Relaxed surfaces of CsZr3InBi4 (P6/mmm)

Miller indices refer to the conventional cell with roughly a = 6.1 Å, c = 9.5 Å. A slab's termination, or an adsorbate's site, needn't be the most stable one. Unless it was free, the lattice is the bulk crystal's, which may come from another functional.

A (0001) slab (16 Bi, 4 Cs, 4 In and 12 Zr atoms, net moment 4.1 μB), relaxed in r2SCAN+rVV10:
36
Lattice="6.1082 0 0 0 10.5798 0 0 0 35.1177" pbc="T T F"
Cs 0 0 8.837
Bi 3.054 1.987 10.296
Bi 0 3.661 10.32
Bi 0 6.918 10.32
Bi 3.054 8.593 10.296
Zr 3.054 0 12.744
In 0 0 12.908
Zr 1.529 2.646 12.864
Zr 4.579 2.646 12.864
In 3.054 5.29 12.885
Zr 1.529 7.934 12.864
Zr 4.579 7.934 12.864
Zr 0 5.29 12.975
Bi 3.054 1.668 15.391
Bi 0 3.419 15.441
Bi 0 7.161 15.441
Bi 3.054 8.911 15.391
Cs 3.054 5.29 17.427
Cs 0 0 17.69
Bi 3.054 1.871 19.677
Bi 0 3.621 19.727
Bi 0 6.958 19.727
Bi 3.054 8.709 19.677
Zr 3.054 0 22.142
In 0 0 22.232
In 3.054 5.29 22.21
Zr 1.525 2.644 22.254
Zr 4.583 2.644 22.254
Zr 1.525 7.935 22.254
Zr 4.583 7.935 22.254
Zr 0 5.29 22.374
Bi 3.054 1.629 24.797
Bi 0 3.303 24.821
Bi 0 7.277 24.821
Bi 3.054 8.951 24.797
Cs 3.054 5.29 26.281

A (10-11) slab (24 Bi, 6 Cs, 6 In and 18 Zr atoms, net moment 5.9 μB), relaxed in r2SCAN+rVV10:
54
Lattice="6.1082 0 0 0 21.5182 0 0 0 30.1991" pbc="T T F"
In 0 3.538 8.264
Zr 3.054 3.768 8.284
Bi 3.054 0.87 8.573
Bi 0 11.247 8.867
Bi 3.054 10.776 9.782
Zr 1.535 13.463 10.176
Zr 4.573 13.463 10.176
Bi 0 21.495 10.244
Zr 1.545 2.632 10.638
Zr 4.563 2.632 10.638
Cs 0 7.769 10.642
Bi 3.054 5.299 10.773
Cs 3.054 19.012 10.793
Bi 0 15.874 11.11
Bi 3.054 15.333 12.143
In 0 12.276 12.477
Zr 3.054 12.246 12.574
Bi 0 4.319 12.756
Zr 0 1.295 13.026
In 3.054 1.331 12.992
Bi 3.054 9.171 12.954
Bi 0 19.797 13.247
Bi 0 8.303 14.522
Zr 1.535 11.035 14.88
Zr 4.573 11.035 14.88
Bi 3.054 18.961 14.881
Cs 3.054 5.557 15.1
Cs 0 16.316 15.1
Zr 1.535 0.079 15.319
Zr 4.573 0.079 15.319
Bi 3.054 13.671 15.318
Bi 0 2.812 15.677
Bi 0 12.836 16.952
Bi 3.054 1.944 17.245
Zr 0 9.82 17.173
In 3.054 9.783 17.207
Bi 0 6.795 17.443
Zr 3.054 20.386 17.625
In 0 20.357 17.722
Bi 3.054 17.3 18.056
Bi 0 16.759 19.089
Bi 3.054 5.815 19.426
Cs 3.054 13.621 19.406
Cs 0 3.345 19.557
Zr 1.545 8.483 19.561
Zr 4.563 8.483 19.561
Bi 0 11.138 19.956
Zr 1.535 19.17 20.023
Zr 4.573 19.17 20.023
Bi 3.054 0.339 20.417
Bi 0 21.386 21.332
Bi 3.054 10.245 21.626
Zr 3.054 7.347 21.915
In 0 7.577 21.935

A (11-21) slab (32 Bi, 8 Cs, 8 In and 24 Zr atoms, net moment 15.6 μB), relaxed in r2SCAN+rVV10 with the first 26 atoms held:
72
Lattice="11.1842 0 0 1.1761 18.6431 0 0 0 27.9949" pbc="T T F"
Bi 9.635 1.169 12.416
Bi 6.299 7.384 12.416
Bi 4.631 10.491 12.416
Bi 1.295 16.705 12.416
Zr 1.422 0.763 13.207
In 10.104 5.424 13.207
Zr 7.602 10.085 13.207
In 5.1 14.746 13.207
Bi 4.394 0.357 13.997
Bi 2.726 3.465 13.997
Bi 10.574 9.679 13.997
Bi 8.906 12.786 13.997
Zr 10.938 2.87 14.658
Cs 2.844 7.531 14.658
Zr 8.436 7.531 14.658
Zr 5.934 12.192 14.658
Zr 3.432 16.852 14.658
Cs 9.024 16.852 14.658
Bi 7.967 2.275 15.319
Bi 6.299 5.383 15.319
Bi 2.963 11.597 15.319
Bi 1.295 14.704 15.319
In 0.588 0.316 16.11
Zr 9.27 4.976 16.11
In 6.768 9.637 16.11
Zr 4.266 14.298 16.11
Bi 2.628 1.412 7.414
Bi 8.808 10.733 7.414
Zr 1.308 3.644 8.74
Zr 9.941 8.399 8.739
Zr 7.488 12.965 8.74
Zr 4.937 17.721 8.739
Cs 4.748 8.553 8.991
Cs 10.928 17.874 8.991
Bi 9.642 3.226 9.506
Bi 8.017 6.255 9.504
Bi 4.638 12.547 9.506
Bi 3.013 15.577 9.504
Zr 10.965 5.887 10.198
Zr 5.961 15.208 10.198
In 2.195 1.178 10.281
In 8.375 10.5 10.281
Bi 2.714 5.331 10.719
Bi 0.939 8.638 10.719
Bi 8.894 14.653 10.719
Bi 7.119 17.959 10.719
Cs 6.071 3.259 11.529
Cs 1.067 12.581 11.529
Zr 0.618 3.316 11.702
Zr 9.286 8.005 11.702
Zr 6.798 12.638 11.702
Zr 4.282 17.326 11.702
Bi 1.006 4.637 16.823
Bi 10.6 7.598 16.824
Bi 7.187 13.958 16.823
Bi 5.596 16.92 16.824
Cs 3.996 2.145 17.395
Cs 10.176 11.467 17.395
Zr 10.213 2.381 17.727
Zr 7.628 7.196 17.727
Zr 5.209 11.703 17.727
Zr 2.624 16.518 17.727
Zr 4.897 8.633 18.285
Zr 11.077 17.954 18.285
Bi 7.549 1.126 18.432
In 7.659 4.112 18.405
Bi 5.11 5.67 18.432
Bi 2.545 10.448 18.432
In 2.655 13.433 18.405
Bi 11.29 14.992 18.432
Bi 1.08 0.58 19.235
Bi 7.26 9.901 19.235

A (10-11) slab (12 Bi, 3 Cs, 3 In and 9 Zr atoms, net moment 3.3 μB), relaxed in r2SCAN+rVV10 with the first 12 atoms held:
27
Lattice="6.1082 0 0 3.0541 10.7591 0 0 0 29.9182" pbc="T T F"
Bi 6.108 4.567 12.516
In 3.054 1.478 12.796
Zr 6.108 1.478 12.796
Bi 3.054 9.148 13.077
Bi 6.108 8.281 14.613
Zr 1.527 0.178 15.1
Zr 4.581 0.178 15.1
Cs 3.054 5.557 15.1
Bi 6.108 2.833 15.586
Bi 3.054 1.966 17.122
In 3.054 9.636 17.403
Zr 6.108 9.636 17.403
In 6.108 3.788 8.107
Zr 3.054 3.953 8.12
Bi 3.054 1.033 8.412
Bi 6.108 0.127 10.065
Zr 1.55 2.813 10.453
Zr 4.559 2.813 10.453
Bi 3.054 5.495 10.63
Cs 6.108 8.247 10.594
Bi 6.108 6.572 17.804
Bi 3.054 5.974 18.941
Cs 6.108 3.164 19.502
Zr 4.574 8.417 19.767
Zr 7.642 8.417 19.767
Bi 3.054 0.312 20.24
Bi 3.054 10.536 21.227

A (20-21) slab (20 Bi, 5 Cs, 5 In and 15 Zr atoms, net moment 6.1 μB), relaxed in r2SCAN+rVV10 with the first 14 atoms held:
45
Lattice="6.1082 0 0 3.0541 19.4701 0 0 0 29.6454" pbc="T T F"
Bi 6.108 10.111 12.432
Bi 6.108 0.136 13.281
Cs 3.054 7.579 13.55
Bi 6.108 15.022 13.819
Bi 6.108 5.048 14.668
Zr 1.527 2.352 14.823
Zr 4.581 2.352 14.823
In 3.054 12.087 14.823
Zr 6.108 12.087 14.823
Bi 6.108 19.127 14.978
Bi 6.108 9.153 15.826
Cs 3.054 16.596 16.095
Bi 3.054 4.569 16.364
Bi 6.108 14.064 17.213
Bi 3.054 1.293 8.733
Cs 6.108 8.914 8.81
Zr 1.536 3.695 9.663
Zr 4.573 3.695 9.663
Zr 3.054 13.614 9.735
In 6.108 13.582 9.78
Bi 6.108 1.008 9.868
Bi 3.054 6.27 9.883
Bi 3.054 10.775 10.453
Bi 6.108 5.925 11.165
Cs 6.108 17.888 11.232
Bi 3.054 15.49 11.994
In 3.054 3.042 12.189
Zr 4.565 12.812 12.217
Zr 7.652 12.812 12.217
Zr 6.108 3.046 12.302
Zr 3.054 1.66 17.331
In 6.108 1.655 17.446
Zr 4.556 11.367 17.41
Zr 7.66 11.367 17.41
Bi 3.054 8.748 17.895
Cs 6.108 6.32 18.402
Bi 6.108 18.2 18.516
Bi 3.054 13.618 18.948
Bi 3.054 17.937 19.609
Bi 3.054 3.715 19.751
In 6.108 11.174 19.942
Zr 1.534 1.017 19.956
Zr 4.574 1.017 19.956
Zr 3.054 10.863 19.969
Bi 6.108 3.425 20.846

A (20-23) slab (24 Bi, 6 Cs, 6 In and 18 Zr atoms, net moment 5.6 μB), relaxed in r2SCAN+rVV10 with the first 23 atoms held:
54
Lattice="6.1082 0 0 3.0541 24.555 0 0 0 31.1157" pbc="T T F"
Bi 6.108 3.243 12.834
Bi 6.108 14.95 13.507
Cs 3.054 17.717 13.539
Bi 6.108 20.484 13.572
Bi 3.054 7.637 14.245
Zr 3.054 10.724 14.549
In 6.108 10.724 14.549
Zr 4.581 23.001 14.549
Zr 7.635 23.001 14.549
Bi 3.054 13.811 14.852
Bi 6.108 0.963 15.525
Cs 3.054 3.73 15.558
Bi 6.108 6.497 15.591
Bi 6.108 18.205 16.263
Zr 1.527 9.015 16.567
Zr 4.581 9.015 16.567
In 3.054 21.292 16.567
Zr 6.108 21.292 16.567
Bi 6.108 24.379 16.871
Bi 3.054 11.532 17.543
Cs 6.108 14.299 17.576
Bi 3.054 17.066 17.609
Bi 6.108 4.218 18.282
Bi 3.054 0.309 8.468
Bi 3.054 24.079 9.352
Cs 6.108 21.403 9.867
Zr 1.534 1.919 10.476
Zr 4.574 1.919 10.476
Bi 6.108 10.754 10.589
Bi 3.054 10.073 11.418
Cs 6.108 7.038 11.703
Bi 3.054 4.125 11.804
Bi 3.054 21.594 12.301
Zr 6.108 0.125 12.516
In 3.054 0.232 12.487
Zr 4.641 12.483 12.532
Zr 7.575 12.483 12.532
Zr 6.108 7.287 18.53
In 3.054 7.313 18.584
Zr 4.562 19.558 18.601
Zr 7.655 19.558 18.601
Bi 6.108 10.315 19.027
Cs 6.108 0.214 19.501
Bi 6.108 22.136 19.493
Bi 3.054 2.953 19.927
In 6.108 17.79 20.434
Zr 3.054 17.835 20.498
Zr 1.548 5.553 20.605
Zr 4.56 5.553 20.605
Bi 3.054 20.748 21.004
Bi 6.108 8.185 21.479
In 6.108 3.955 22.596
Zr 3.054 4.01 22.674
Bi 3.054 6.992 22.854

A (30-32) slab (28 Bi, 7 Cs, 7 In and 21 Zr atoms, net moment 8.8 μB), relaxed in r2SCAN+rVV10 with the first 27 atoms held:
63
Lattice="6.1082 0 0 0 30.0318 0 0 0 30.481" pbc="T T F"
Bi 0 9.522 13.141
Bi 0 29.543 13.141
Zr 1.527 12.221 13.215
Zr 4.581 12.221 13.215
Bi 3.054 14.919 13.288
Bi 3.054 24.93 13.288
Cs 3.054 6.905 14.04
In 0 21.921 14.04
Zr 3.054 21.921 14.04
Bi 3.054 18.911 14.791
Bi 3.054 28.922 14.791
Zr 1.527 1.589 14.865
Zr 4.581 1.589 14.865
Bi 0 4.288 14.939
Bi 0 14.298 14.939
Zr 0 11.289 15.69
In 3.054 11.289 15.69
Cs 0 26.305 15.69
Bi 0 8.279 16.441
Bi 0 18.29 16.441
Zr 1.527 20.989 16.515
Zr 4.581 20.989 16.515
Bi 3.054 3.666 16.589
Bi 3.054 23.688 16.589
In 0 0.657 17.34
Zr 3.054 0.657 17.34
Cs 3.054 15.673 17.34
Bi 3.054 1.038 8.749
Bi 0 0.668 9.804
Zr 1.514 3.358 9.848
Zr 4.594 3.358 9.848
Bi 3.054 5.864 10.418
Bi 0 20.536 10.374
Cs 3.054 27.971 10.966
Bi 0 5.53 11.447
Bi 3.054 20.111 11.432
Zr 1.519 22.821 11.558
Zr 4.59 22.821 11.558
Bi 3.054 9.993 11.941
Bi 0 25.361 11.949
In 3.054 2.523 12.305
Zr 0 2.502 12.415
Cs 0 17.448 12.618
Bi 3.054 27.774 17.927
Zr 1.548 10.312 18.212
Zr 4.56 10.312 18.212
Bi 0 12.996 18.241
Bi 3.054 7.627 18.49
Bi 0 22.814 18.518
In 3.054 19.88 18.841
Cs 0 4.939 18.906
Zr 0 19.926 18.881
Bi 3.054 2.384 19.854
Zr 1.501 29.711 19.854
Zr 4.608 29.711 19.854
Bi 3.054 12.37 19.993
Bi 0 27.063 20.179
Cs 3.054 24.639 20.292
Zr 3.054 9.535 20.711
In 0 9.638 20.672
Bi 0 1.797 21.566
Zr 0 29.012 22.365
In 3.054 29.314 22.365

A (30-32) slab (28 Bi, 7 Cs, 7 In and 21 Zr atoms, net moment 9.1 μB), relaxed in r2SCAN+rVV10 with the first 27 atoms held:
63
Lattice="6.1082 0 0 0 30.0318 0 0 0 30.481" pbc="T T F"
Bi 0 9.522 13.141
Bi 0 29.543 13.141
Zr 1.527 12.221 13.215
Zr 4.581 12.221 13.215
Bi 3.054 14.919 13.288
Bi 3.054 24.93 13.288
Cs 3.054 6.905 14.04
In 0 21.921 14.04
Zr 3.054 21.921 14.04
Bi 3.054 18.911 14.791
Bi 3.054 28.922 14.791
Zr 1.527 1.589 14.865
Zr 4.581 1.589 14.865
Bi 0 4.288 14.939
Bi 0 14.298 14.939
Zr 0 11.289 15.69
In 3.054 11.289 15.69
Cs 0 26.305 15.69
Bi 0 8.279 16.441
Bi 0 18.29 16.441
Zr 1.527 20.989 16.515
Zr 4.581 20.989 16.515
Bi 3.054 3.666 16.589
Bi 3.054 23.688 16.589
In 0 0.657 17.34
Zr 3.054 0.657 17.34
Cs 3.054 15.673 17.34
Bi 3.054 1.025 8.717
Cs 0 8.631 9.486
Bi 0 0.658 9.783
Zr 1.53 3.345 9.823
Zr 4.579 3.345 9.823
Bi 3.054 5.891 10.244
Bi 0 20.528 10.387
Cs 3.054 27.993 10.981
Bi 3.054 20.114 11.433
Bi 0 5.452 11.494
Zr 1.518 22.821 11.563
Zr 4.59 22.821 11.563
Bi 3.054 10.092 11.781
Bi 0 25.361 11.952
In 3.054 2.479 12.291
Zr 0 2.492 12.395
Cs 0 17.442 12.632
Bi 3.054 27.721 18.093
Zr 1.548 10.297 18.214
Zr 4.56 10.297 18.214
Bi 0 12.981 18.249
Bi 0 22.938 18.372
Bi 3.054 7.621 18.535
In 3.054 19.881 18.836
Cs 0 4.974 18.936
Zr 0 19.998 18.861
Bi 3.054 2.497 19.74
Bi 0 27.076 19.846
Zr 1.495 29.79 19.849
Zr 4.614 29.79 19.849
Bi 3.054 12.352 20.01
Zr 3.054 9.533 20.743
In 0 9.7 20.686
Bi 0 1.693 21.694
In 3.054 28.607 22.106
Zr 0 28.82 22.239

A (20-21) slab (20 Bi, 5 Cs, 5 In and 15 Zr atoms, net moment 5.9 μB), relaxed in r2SCAN+rVV10 with the first 18 atoms held:
45
Lattice="6.1082 0 0 3.0541 19.4701 0 0 0 30.6491" pbc="T T F"
Bi 3.054 15.501 13.126
In 3.054 3.071 13.281
Zr 6.108 3.071 13.281
Zr 4.581 12.806 13.281
Zr 7.635 12.806 13.281
Bi 6.108 10.111 13.436
Bi 6.108 0.136 14.285
Cs 3.054 7.579 14.554
Bi 6.108 15.022 14.823
Bi 6.108 5.048 15.671
Zr 1.527 2.352 15.826
Zr 4.581 2.352 15.826
In 3.054 12.087 15.826
Zr 6.108 12.087 15.826
Bi 6.108 19.127 15.982
Bi 6.108 9.153 16.83
Cs 3.054 16.596 17.099
Bi 3.054 4.569 17.368
Zr 3.054 4.31 8.132
In 6.108 4.022 8.156
Bi 3.054 1.572 9.164
Cs 6.108 8.847 9.833
Bi 3.054 6.44 10.138
Zr 1.553 3.827 10.692
Zr 4.555 3.827 10.692
Zr 3.054 13.667 10.829
Bi 6.108 1.132 10.927
In 6.108 13.749 10.884
Bi 3.054 10.82 11.441
Cs 6.108 18.147 12.091
Bi 6.108 5.924 12.449
Bi 3.054 8.808 18.197
Zr 3.054 1.652 18.345
Bi 6.108 14.063 18.34
Zr 4.568 11.368 18.382
Zr 7.649 11.368 18.382
In 6.108 1.639 18.456
Cs 6.108 6.313 19.404
Bi 3.054 13.702 19.48
Bi 6.108 18.185 19.568
Bi 3.054 17.94 20.622
Bi 3.054 3.699 20.793
Zr 1.54 1.016 20.974
Zr 4.568 1.016 20.974
Bi 6.108 3.417 21.876

A (30-31) slab (28 Bi, 7 Cs, 7 In and 21 Zr atoms, net moment 9.4 μB), relaxed in r2SCAN+rVV10 with the first 27 atoms held:
63
Lattice="6.1082 0 0 3.0541 28.6 0 0 0 29.8485" pbc="T T F"
Zr 3.054 23.018 12.522
In 6.108 23.018 12.522
Bi 6.108 6.459 12.994
Bi 3.054 15.992 12.994
Zr 1.527 13.322 13.389
Zr 4.581 13.322 13.389
Cs 6.108 27.622 13.389
Bi 6.108 10.651 13.783
Bi 3.054 20.184 13.783
In 3.054 3.625 14.255
Zr 6.108 3.625 14.255
Bi 6.108 15.666 14.727
Bi 3.054 25.2 14.727
Cs 3.054 8.229 15.121
Zr 4.581 22.529 15.121
Zr 7.635 22.529 15.121
Bi 6.108 0.791 15.516
Bi 6.108 19.858 15.516
In 3.054 12.832 15.988
Zr 6.108 12.832 15.988
Bi 6.108 5.807 16.46
Bi 6.108 24.873 16.46
Zr 1.527 3.136 16.854
Zr 4.581 3.136 16.854
Cs 3.054 17.436 16.854
Bi 3.054 0.465 17.249
Bi 6.108 9.998 17.249
Cs 6.108 0.015 8.648
Zr 3.054 4.731 9.06
In 6.108 4.84 9.141
Bi 6.108 20.951 9.172
Zr 4.597 23.427 9.891
Zr 7.62 23.427 9.891
Bi 6.108 26.013 9.853
Bi 3.054 1.971 10.025
Cs 6.108 9.187 10.236
Bi 3.054 20.757 10.321
Zr 3.054 13.951 10.876
In 6.108 13.987 10.897
Bi 3.054 6.796 11.137
Bi 3.054 25.791 11.177
Zr 1.546 4.128 11.604
Zr 4.562 4.128 11.604
Bi 3.054 11.171 11.744
Cs 6.108 18.286 11.888
Bi 6.108 1.457 12.224
Zr 6.108 22.065 17.686
In 3.054 22.07 17.798
Bi 3.054 5.416 18.297
Bi 6.108 15.026 18.325
Cs 3.054 26.781 18.331
Bi 3.054 9.778 18.508
Zr 1.536 12.35 18.591
Zr 4.572 12.35 18.591
Bi 6.108 19.258 19.135
Zr 3.054 2.638 19.35
In 6.108 2.942 19.404
Bi 3.054 14.767 19.492
Bi 6.108 24.331 19.911
Bi 3.054 19.094 20.234
Zr 4.584 21.668 20.358
Zr 7.632 21.668 20.358
Bi 3.054 24.146 21.041

A (10-12) slab (12 Bi, 3 Cs, 3 In and 9 Zr atoms, net moment 2.9 μB), relaxed in r2SCAN+rVV10 with the first 12 atoms held:
27
Lattice="6.1082 0 0 0 14.1318 0 0 0 28.3838" pbc="T T F"
Cs 0 6.211 12.438
Zr 0 13.277 12.438
In 3.054 13.277 12.438
Bi 3.054 8.945 12.866
Bi 0 2.157 13.18
Zr 1.527 11.297 14.192
Zr 4.581 11.297 14.192
Bi 3.054 6.305 15.204
Bi 0 13.649 15.518
Cs 3.054 2.251 15.945
In 0 9.317 15.945
Zr 3.054 9.317 15.945
Bi 3.054 0.442 8.078
In 0 3.081 8.925
Zr 3.054 3.208 8.943
Cs 3.054 10.778 9.256
Bi 0 13.082 9.357
Zr 1.543 1.242 10.675
Zr 4.565 1.242 10.675
Bi 0 10.329 11.65
Bi 3.054 3.689 11.819
Bi 0 5.347 16.151
Bi 3.054 12.354 16.694
Zr 1.528 7.393 17.733
Zr 4.58 7.393 17.733
Bi 3.054 9.856 19.003
Bi 0 9.293 19.492
